Relaxed structures from a DFT study of the bcc Mo(110) / 4 atomic planes of bcc Ta(110) / CsCl-type NiAl(110) junction

They can include metastable forms and reference structures, such as a clean host or a free molecule. Learned potentials proposed many of the starting structures, and made any amorphous part.

The stack (20 Al, 30 Mo, 20 Ni and 24 Ta atoms), relaxed in r2SCAN under constraints:
94
Lattice="5.5907 0 0 0 7.9065 0 0 0 42" pbc="T T F"
Mo 0.932 1.318 6.5
Mo 3.727 1.318 6.5
Mo 0 3.953 6.5
Mo 2.795 3.953 6.5
Mo 1.864 6.589 6.5
Mo 4.659 6.589 6.5
Mo 0 0 8.68
Mo 2.795 0 8.68
Mo 1.864 2.635 8.68
Mo 4.659 2.635 8.68
Mo 0.932 5.271 8.68
Mo 3.727 5.271 8.68
Mo 0.932 1.318 10.868
Mo 3.727 1.318 10.868
Mo 0 3.953 10.866
Mo 2.795 3.953 10.866
Mo 1.863 6.589 10.867
Mo 4.658 6.589 10.867
Mo 0.001 0.004 13.048
Mo 2.797 0.004 13.048
Mo 1.862 2.633 13.048
Mo 4.657 2.633 13.049
Mo 0.932 5.271 13.047
Mo 3.727 5.271 13.047
Mo 0.931 1.319 15.216
Mo 3.726 1.319 15.216
Mo 0.007 3.951 15.203
Mo 2.802 3.951 15.203
Mo 1.857 6.59 15.202
Mo 4.652 6.591 15.202
Ta 0.932 5.27 17.421
Ta 3.727 5.27 17.421
Ta 2.863 -0.001 17.484
Ta 1.795 2.637 17.493
Ta 4.591 2.637 17.493
Ta 0.067 7.906 17.484
Ta 0.336 3.957 19.886
Ta 3.132 3.957 19.886
Ta 1.541 6.588 19.877
Ta 4.336 6.589 19.877
Ta 2.379 1.321 19.987
Ta 5.174 1.321 19.988
Ta 1.42 2.645 22.323
Ta 4.215 2.644 22.323
Ta 2.309 5.291 22.283
Ta 5.104 5.292 22.283
Ta 0.513 7.898 22.296
Ta 3.308 7.898 22.296
Ta 2.646 1.269 24.694
Ta 5.442 1.269 24.693
Ta 0.196 4.038 24.681
Ta 2.991 4.038 24.681
Ta 1.425 6.598 24.755
Ta 4.22 6.598 24.755
Ni 0.025 2.633 27.011
Ni 2.821 2.633 27.011
Al 1.387 0.628 27.079
Al 4.182 0.628 27.079
Al 1.459 4.633 27.08
Al 4.255 4.633 27.08
Ni 0.026 6.581 27.052
Ni 2.822 6.581 27.052
Ni 0.019 0.67 29.122
Ni 2.814 0.67 29.122
Al 1.424 2.63 29.1
Al 4.219 2.63 29.1
Ni 0.034 4.59 29.121
Ni 2.829 4.59 29.121
Al 1.424 6.584 29.122
Al 4.219 6.584 29.122
Al 1.422 0.655 31.171
Al 4.217 0.655 31.171
Ni 0.026 2.631 31.175
Ni 2.821 2.631 31.175
Al 1.425 4.607 31.171
Al 4.221 4.607 31.171
Ni 0.026 6.584 31.185
Ni 2.821 6.584 31.185
Ni 0.026 0.655 33.224
Ni 2.821 0.655 33.224
Al 1.424 2.632 33.224
Al 4.219 2.632 33.224
Ni 0.026 4.608 33.224
Ni 2.821 4.608 33.224
Al 1.424 6.585 33.224
Al 4.219 6.585 33.224
Al 1.424 0.655 35.28
Al 4.219 0.655 35.28
Ni 0.026 2.632 35.28
Ni 2.821 2.632 35.28
Al 1.424 4.608 35.28
Al 4.219 4.608 35.28
Ni 0.026 6.585 35.28
Ni 2.821 6.585 35.28

The stack (20 Al, 30 Mo, 20 Ni and 24 Ta atoms), relaxed in r2SCAN under constraints:
94
Lattice="5.5907 0 0 0 7.9065 0 0 0 42" pbc="T T F"
Mo 0.932 1.318 6.5
Mo 3.727 1.318 6.5
Mo 0 3.953 6.5
Mo 2.795 3.953 6.5
Mo 1.864 6.589 6.5
Mo 4.659 6.589 6.5
Mo 0 0 8.68
Mo 2.795 0 8.68
Mo 1.864 2.635 8.68
Mo 4.659 2.635 8.68
Mo 0.932 5.271 8.68
Mo 3.727 5.271 8.68
Mo 0.932 1.318 10.866
Mo 3.727 1.318 10.866
Mo 0 3.953 10.868
Mo 2.796 3.953 10.868
Mo 1.865 6.588 10.866
Mo 4.66 6.588 10.866
Mo 0.001 -0.001 13.047
Mo 2.796 -0.001 13.047
Mo 1.866 2.638 13.049
Mo 4.661 2.638 13.049
Mo 0.932 5.267 13.048
Mo 3.727 5.267 13.048
Mo 0.925 1.32 15.203
Mo 3.72 1.32 15.203
Mo 0.002 3.952 15.216
Mo 2.797 3.951 15.216
Mo 1.872 6.585 15.2
Mo 4.667 6.585 15.2
Ta 0.001 7.905 17.417
Ta 2.797 7.905 17.417
Ta 1.932 2.63 17.497
Ta 4.728 2.63 17.496
Ta 0.865 5.272 17.487
Ta 3.661 5.272 17.487
Ta 0.593 1.312 19.889
Ta 3.388 1.313 19.889
Ta 2.198 6.59 19.87
Ta 4.993 6.591 19.87
Ta 1.395 3.947 19.989
Ta 4.191 3.947 19.989
Ta 1.417 0.001 22.278
Ta 4.212 0.002 22.278
Ta 2.329 2.632 22.338
Ta 5.125 2.632 22.338
Ta 0.448 5.265 22.286
Ta 3.244 5.265 22.286
Ta 0.578 1.261 24.712
Ta 3.373 1.261 24.712
Ta 1.304 4.009 24.727
Ta 4.099 4.009 24.727
Ta 2.321 6.593 24.656
Ta 5.117 6.593 24.656
Ni 2.281 0.629 27.037
Ni 5.076 0.629 27.036
Ni 2.368 4.638 27.046
Ni 5.164 4.638 27.046
Al 0.924 2.633 27.112
Al 3.72 2.633 27.112
Al 0.927 6.586 27.072
Al 3.722 6.586 27.072
Al 0.915 0.655 29.114
Al 3.71 0.655 29.114
Ni 2.324 2.631 29.136
Ni 5.119 2.631 29.136
Al 0.939 4.607 29.118
Al 3.734 4.607 29.118
Ni 2.325 6.585 29.129
Ni 5.12 6.585 29.129
Ni 2.323 0.643 31.179
Ni 5.119 0.643 31.179
Al 0.927 2.626 31.183
Al 3.722 2.626 31.183
Ni 2.326 4.609 31.181
Ni 5.121 4.609 31.181
Al 0.927 6.58 31.182
Al 3.722 6.58 31.182
Al 0.927 0.647 33.233
Al 3.722 0.647 33.233
Ni 2.324 2.623 33.233
Ni 5.12 2.623 33.233
Al 0.927 4.6 33.233
Al 3.722 4.6 33.233
Ni 2.324 6.576 33.233
Ni 5.12 6.576 33.233
Ni 2.324 0.647 35.288
Ni 5.12 0.647 35.288
Al 0.927 2.623 35.288
Al 3.722 2.623 35.288
Ni 2.324 4.6 35.288
Ni 5.12 4.6 35.288
Al 0.927 6.576 35.288
Al 3.722 6.576 35.288

The stack (20 Al, 30 Mo, 20 Ni and 24 Ta atoms), relaxed in r2SCAN under constraints:
94
Lattice="5.5907 0 0 0 7.9065 0 0 0 42" pbc="T T F"
Mo 0.932 1.318 6.5
Mo 3.727 1.318 6.5
Mo 0 3.953 6.5
Mo 2.795 3.953 6.5
Mo 1.864 6.589 6.5
Mo 4.659 6.589 6.5
Mo 0 0 8.68
Mo 2.795 0 8.68
Mo 1.864 2.635 8.68
Mo 4.659 2.635 8.68
Mo 0.932 5.271 8.68
Mo 3.727 5.271 8.68
Mo 0.927 1.318 10.869
Mo 3.723 1.317 10.869
Mo 0 3.953 10.867
Mo 2.795 3.953 10.867
Mo 1.868 6.589 10.869
Mo 4.664 6.589 10.869
Mo 0 0 13.042
Mo 2.796 0 13.042
Mo 1.864 2.638 13.045
Mo 4.66 2.638 13.045
Mo 0.931 5.269 13.045
Mo 3.727 5.269 13.045
Mo 0.889 1.32 15.204
Mo 3.685 1.32 15.204
Mo 0.001 3.953 15.197
Mo 2.796 3.953 15.198
Mo 1.907 6.587 15.202
Mo 4.703 6.587 15.202
Ta 2.165 2.639 17.519
Ta 4.96 2.639 17.519
Ta 0.632 5.268 17.512
Ta 3.427 5.268 17.512
Ta 1.4 0.003 17.58
Ta 4.195 0.003 17.58
Ta 0.492 1.323 19.936
Ta 3.287 1.323 19.936
Ta 2.311 6.588 19.929
Ta 5.106 6.588 19.929
Ta 1.377 3.95 19.961
Ta 4.172 3.95 19.961
Ta 2.317 2.634 22.331
Ta 5.112 2.634 22.331
Ta 0.431 5.289 22.302
Ta 3.227 5.289 22.302
Ta 1.424 7.892 22.3
Ta 4.22 7.892 22.3
Ta 0.752 1.251 24.704
Ta 3.547 1.251 24.704
Ta 1.101 4.018 24.71
Ta 3.896 4.018 24.71
Ta 2.322 6.588 24.776
Ta 5.117 6.588 24.776
Ni 0.924 2.638 27.03
Ni 3.719 2.638 27.03
Al 2.285 0.636 27.097
Al 5.081 0.636 27.097
Al 2.359 4.641 27.098
Al 5.154 4.641 27.098
Ni 0.924 6.592 27.072
Ni 3.719 6.592 27.072
Ni 0.916 0.679 29.139
Ni 3.711 0.679 29.139
Al 2.321 2.639 29.12
Al 5.117 2.639 29.12
Ni 0.931 4.599 29.14
Ni 3.727 4.599 29.14
Al 2.321 6.592 29.141
Al 5.117 6.592 29.141
Al 2.32 0.663 31.189
Al 5.115 0.663 31.189
Ni 0.924 2.639 31.195
Ni 3.719 2.639 31.195
Al 2.323 4.616 31.189
Al 5.119 4.616 31.189
Ni 0.924 6.593 31.204
Ni 3.719 6.593 31.204
Ni 0.924 0.663 33.243
Ni 3.719 0.663 33.243
Al 2.321 2.639 33.243
Al 5.117 2.639 33.243
Ni 0.924 4.616 33.243
Ni 3.719 4.616 33.243
Al 2.321 6.592 33.243
Al 5.117 6.592 33.243
Al 2.321 0.663 35.298
Al 5.117 0.663 35.298
Ni 0.924 2.639 35.298
Ni 3.719 2.639 35.298
Al 2.321 4.616 35.298
Al 5.117 4.616 35.298
Ni 0.924 6.592 35.298
Ni 3.719 6.592 35.298

One of the parted halves (30 Mo atoms), relaxed in r2SCAN with the first 12 atoms held:
30
Lattice="5.5907 0 0 0 7.9065 0 0 0 42" pbc="T T F"
Mo 0.932 1.318 6.5
Mo 3.727 1.318 6.5
Mo 0 3.953 6.5
Mo 2.795 3.953 6.5
Mo 1.864 6.589 6.5
Mo 4.659 6.589 6.5
Mo 0 0 8.68
Mo 2.795 0 8.68
Mo 1.864 2.635 8.68
Mo 4.659 2.635 8.68
Mo 0.932 5.271 8.68
Mo 3.727 5.271 8.68
Mo 0.932 1.319 10.864
Mo 3.727 1.317 10.865
Mo 2.796 3.954 10.864
Mo 5.59 3.952 10.865
Mo 1.863 6.588 10.865
Mo 4.66 6.59 10.865
Mo 0 0 13.069
Mo 2.795 0 13.07
Mo 1.864 2.636 13.07
Mo 4.659 2.635 13.069
Mo 0.931 5.271 13.07
Mo 3.727 5.271 13.069
Mo 0.931 1.317 15.118
Mo 3.727 1.316 15.117
Mo 2.795 3.953 15.117
Mo 5.59 3.951 15.117
Mo 1.863 6.589 15.117
Mo 4.66 6.589 15.117

One of the parted halves (20 Al, 20 Ni and 24 Ta atoms), relaxed in r2SCAN with the first 16 atoms held:
64
Lattice="5.5907 0 0 0 7.9065 0 0 0 42" pbc="T T F"
Ni 0.026 0.655 33.224
Ni 2.821 0.655 33.224
Al 1.424 2.632 33.224
Al 4.219 2.632 33.224
Ni 0.026 4.608 33.224
Ni 2.821 4.608 33.224
Al 1.424 6.585 33.224
Al 4.219 6.585 33.224
Al 1.424 0.655 35.28
Al 4.219 0.655 35.28
Ni 0.026 2.632 35.28
Ni 2.821 2.632 35.28
Al 1.424 4.608 35.28
Al 4.219 4.608 35.28
Ni 0.026 6.585 35.28
Ni 2.821 6.585 35.28
Ta 0.941 5.261 17.519
Ta 3.739 5.27 17.519
Ta 0.25 0.012 17.586
Ta 3.044 0.018 17.586
Ta 1.667 2.62 17.586
Ta 4.462 2.627 17.587
Ta 2.366 1.322 19.95
Ta 5.161 1.322 19.948
Ta 0.354 3.941 19.896
Ta 3.149 3.942 19.895
Ta 1.541 6.601 19.887
Ta 4.336 6.602 19.889
Ta 1.438 2.639 22.308
Ta 4.233 2.639 22.308
Ta 2.309 5.285 22.278
Ta 5.104 5.285 22.278
Ta 0.505 7.9 22.277
Ta 3.3 7.9 22.277
Ta 2.655 1.259 24.689
Ta 5.45 1.259 24.689
Ta 0.202 4.03 24.685
Ta 2.997 4.03 24.685
Ta 1.429 6.592 24.755
Ta 4.224 6.592 24.755
Ni 0.024 2.633 27.011
Ni 2.819 2.632 27.011
Al 1.389 0.629 27.076
Al 4.184 0.629 27.076
Al 1.459 4.634 27.08
Al 4.256 4.633 27.081
Ni 0.027 6.583 27.054
Ni 2.823 6.581 27.053
Ni 0.019 0.672 29.117
Ni 2.814 0.673 29.118
Al 1.423 2.632 29.1
Al 4.218 2.632 29.101
Ni 0.033 4.593 29.122
Ni 2.829 4.593 29.12
Al 1.424 6.586 29.123
Al 4.219 6.586 29.123
Al 1.422 0.656 31.169
Al 4.218 0.656 31.169
Ni 0.026 2.633 31.175
Ni 2.821 2.632 31.175
Al 1.426 4.609 31.171
Al 4.22 4.609 31.17
Ni 0.026 6.585 31.187
Ni 2.822 6.586 31.187

One of the parted halves (30 Mo and 24 Ta atoms), relaxed in r2SCAN with the first 12 atoms held:
54
Lattice="5.5907 0 0 0 7.9065 0 0 0 42" pbc="T T F"
Mo 0.932 1.318 6.5
Mo 3.727 1.318 6.5
Mo 0 3.953 6.5
Mo 2.795 3.953 6.5
Mo 1.864 6.589 6.5
Mo 4.659 6.589 6.5
Mo 0 0 8.68
Mo 2.795 0 8.68
Mo 1.864 2.635 8.68
Mo 4.659 2.635 8.68
Mo 0.932 5.271 8.68
Mo 3.727 5.271 8.68
Mo 0.932 1.318 10.867
Mo 3.728 1.318 10.867
Mo 0.001 3.953 10.866
Mo 2.796 3.953 10.866
Mo 1.863 6.589 10.866
Mo 4.659 6.59 10.866
Mo 0.002 0.004 13.049
Mo 2.798 0.004 13.049
Mo 1.864 2.632 13.049
Mo 4.659 2.632 13.049
Mo 0.933 5.271 13.048
Mo 3.728 5.271 13.048
Mo 0.933 1.318 15.217
Mo 3.729 1.318 15.217
Mo 0.009 3.952 15.203
Mo 2.804 3.952 15.203
Mo 1.858 6.591 15.203
Mo 4.653 6.591 15.203
Ta 0.934 5.272 17.423
Ta 3.729 5.272 17.423
Ta 1.802 2.64 17.489
Ta 4.598 2.64 17.489
Ta 0.066 7.904 17.488
Ta 2.861 7.904 17.488
Ta 0.336 3.961 19.884
Ta 3.131 3.961 19.884
Ta 1.538 6.583 19.884
Ta 4.333 6.583 19.884
Ta 2.335 1.319 19.985
Ta 5.131 1.319 19.985
Ta 0.468 0.002 22.306
Ta 3.264 0.003 22.306
Ta 1.406 2.635 22.306
Ta 4.201 2.635 22.306
Ta 2.335 5.272 22.291
Ta 5.13 5.272 22.291
Ta 2.336 1.319 24.617
Ta 5.131 1.319 24.616
Ta 0.457 3.958 24.596
Ta 3.252 3.958 24.596
Ta 1.419 6.587 24.596
Ta 4.214 6.587 24.596

One of the parted halves (20 Al and 20 Ni atoms), relaxed in r2SCAN with the first 16 atoms held:
40
Lattice="5.5907 0 0 0 7.9065 0 0 0 42" pbc="T T F"
Ni 0.026 0.655 33.224
Ni 2.821 0.655 33.224
Al 1.424 2.632 33.224
Al 4.219 2.632 33.224
Ni 0.026 4.608 33.224
Ni 2.821 4.608 33.224
Al 1.424 6.585 33.224
Al 4.219 6.585 33.224
Al 1.424 0.655 35.28
Al 4.219 0.655 35.28
Ni 0.026 2.632 35.28
Ni 2.821 2.632 35.28
Al 1.424 4.608 35.28
Al 4.219 4.608 35.28
Ni 0.026 6.585 35.28
Ni 2.821 6.585 35.28
Al 1.424 0.654 26.951
Al 4.219 0.654 26.95
Al 1.424 4.607 26.951
Al 4.219 4.607 26.95
Ni 0.026 2.631 27.177
Ni 2.822 2.631 27.177
Ni 0.026 6.584 27.177
Ni 2.821 6.584 27.177
Ni 0.026 0.654 29.13
Ni 2.821 0.654 29.13
Al 1.424 2.631 29.116
Al 4.219 2.631 29.117
Ni 0.026 4.607 29.131
Ni 2.821 4.607 29.131
Al 1.423 6.584 29.117
Al 4.219 6.584 29.116
Al 1.424 0.655 31.174
Al 4.219 0.655 31.174
Ni 0.026 2.632 31.167
Ni 2.821 2.631 31.167
Al 1.424 4.608 31.174
Al 4.219 4.608 31.174
Ni 0.026 6.584 31.167
Ni 2.821 6.584 31.167
